Relaxed structures from a DFT study of the aqueous oxidation of the Al-Sb bond of Al(OH)2(H2O)-SbH2 (a cluster model of AlSb) by H2O2; 3 further explicit waters, multistep oxidation

They can include metastable forms and fragments. Learned potentials proposed many of the starting structures.

The reactants' complex (1 Al, 14 H, 8 O and 1 Sb atoms, singlet), relaxed in B3LYP-D4 in a continuum of water:
24
pbc="F F F"
O 1.496 0.673 0.74
Al -0.171 0.991 1.217
O -0.613 -0.138 2.495
O -1.097 0.408 -0.289
Sb -0.735 3.551 1.708
O -0.904 -2.21 -0.672
O 0.213 -2.576 -1.505
O -0.23 -2.705 1.824
O -0.186 1.373 -2.54
O 1.739 -0.353 -1.675
H 2.225 1.047 1.252
H -1.451 0.003 2.958
H -0.853 0.847 -1.167
H -1.055 -0.582 -0.464
H -0.841 3.928 0.031
H -2.43 3.25 1.785
H -0.61 -2.486 0.253
H 0.767 -1.746 -1.546
H 0.712 -2.902 1.943
H -0.346 -1.766 2.144
H -0.658 1.063 -3.328
H 0.602 0.782 -2.455
H 2.655 -0.494 -1.956
H 1.774 0.04 -0.754

The products' complex (1 Al, 14 H, 8 O and 1 Sb atoms, singlet), relaxed in B3LYP-D4 in a continuum of water:
24
pbc="F F F"
O 1.051 -2.673 -1.649
Al 0.117 -1.283 -1.155
O -1.103 -1.551 0.083
O -0.644 -0.531 -2.551
Sb 2.7 -0.426 1.077
O 1.235 -0.08 -0.379
O -0.75 -0.695 2.586
O 0.256 2.294 -0.143
O -0.575 2.017 2.444
O -1.802 1.82 -1.898
H 1.606 -3.102 -0.984
H -1.776 -2.232 -0.049
H -0.882 -1.041 1.659
H -0.121 -0.454 -3.361
H 1.982 -1.927 1.505
H 3.7 -1.214 -0.078
H 0.874 0.874 -0.294
H 0.106 -1.056 2.864
H -0.109 2.268 0.777
H -0.525 2.237 -0.746
H -0.659 1.03 2.522
H -1.454 2.364 2.659
H -1.82 2.397 -2.677
H -1.407 0.962 -2.215

An intermediate (1 Al, 14 H, 8 O and 1 Sb atoms, singlet), relaxed in B3LYP-D4 in a continuum of water:
24
pbc="F F F"
O 1.149 0.859 1.903
Al -0.266 0.181 1.116
O 0.491 -0.98 -0.086
O 3.215 1.718 0.425
Sb -2.141 -0.952 2.631
O -1.189 1.387 0.138
O -0.269 2.002 -0.819
O -1.22 -2.022 -1.737
O 2.672 -0.286 -1.298
O -2.901 0.1 -1.54
H 1.003 1.381 2.705
H 2.963 0.482 -0.737
H 4.031 1.577 0.929
H 2.477 1.445 1.036
H -2.808 -1.798 1.287
H -1.12 -2.288 3.006
H -0.153 2.892 -0.444
H -0.144 -1.436 -0.736
H -1.924 -1.32 -1.701
H -1.629 -2.815 -1.358
H 2.486 0.089 -2.173
H 1.337 -0.719 -0.591
H -2.342 0.605 -0.895
H -3.718 -0.103 -1.06

An intermediate (1 Al, 14 H, 8 O and 1 Sb atoms, singlet), relaxed in B3LYP-D4 in a continuum of water:
24
pbc="F F F"
O -0.563 -1.275 0.251
Al 0.601 0.045 -0.105
O 1.733 -0.189 -1.452
O 2.003 -0.626 1.121
Sb 0.291 2.358 1.237
O -0.899 0.65 -1.458
O -1.534 -0.505 -2.058
O 3.595 -1.88 -0.591
O -2.785 -0.397 1.518
O -2.961 1.635 -0.255
H -0.213 -2.101 0.611
H 1.437 0.058 -2.338
H 2.669 -1.23 0.683
H 1.727 -1.036 1.957
H -0.106 3.309 -0.141
H 1.953 2.793 1.104
H -1.686 1.124 -1.003
H -1.396 -1.16 -1.322
H 2.979 -1.34 -1.155
H 3.374 -2.805 -0.778
H -1.95 -0.76 1.115
H -2.53 -0.106 2.407
H -2.983 0.962 0.478
H -2.753 2.478 0.177

A reactant or product on its own (1 Al, 6 H, 4 O and 1 Sb atoms, singlet), relaxed in B3LYP-D4 in a continuum of water:
12
pbc="F F F"
O -0.451 1.407 -1.812
Al 0.091 0.07 -0.819
O -0.376 -1.532 -1.343
O 1.801 -0.06 -0.481
O -0.745 0.498 0.765
Sb -0.507 -0.255 2.728
H -0.285 1.36 -2.763
H -1.281 -1.658 -1.655
H 2.252 0.719 -0.131
H -1.502 1.103 0.71
H -0.154 -1.809 2.093
H 1.159 0.157 2.709
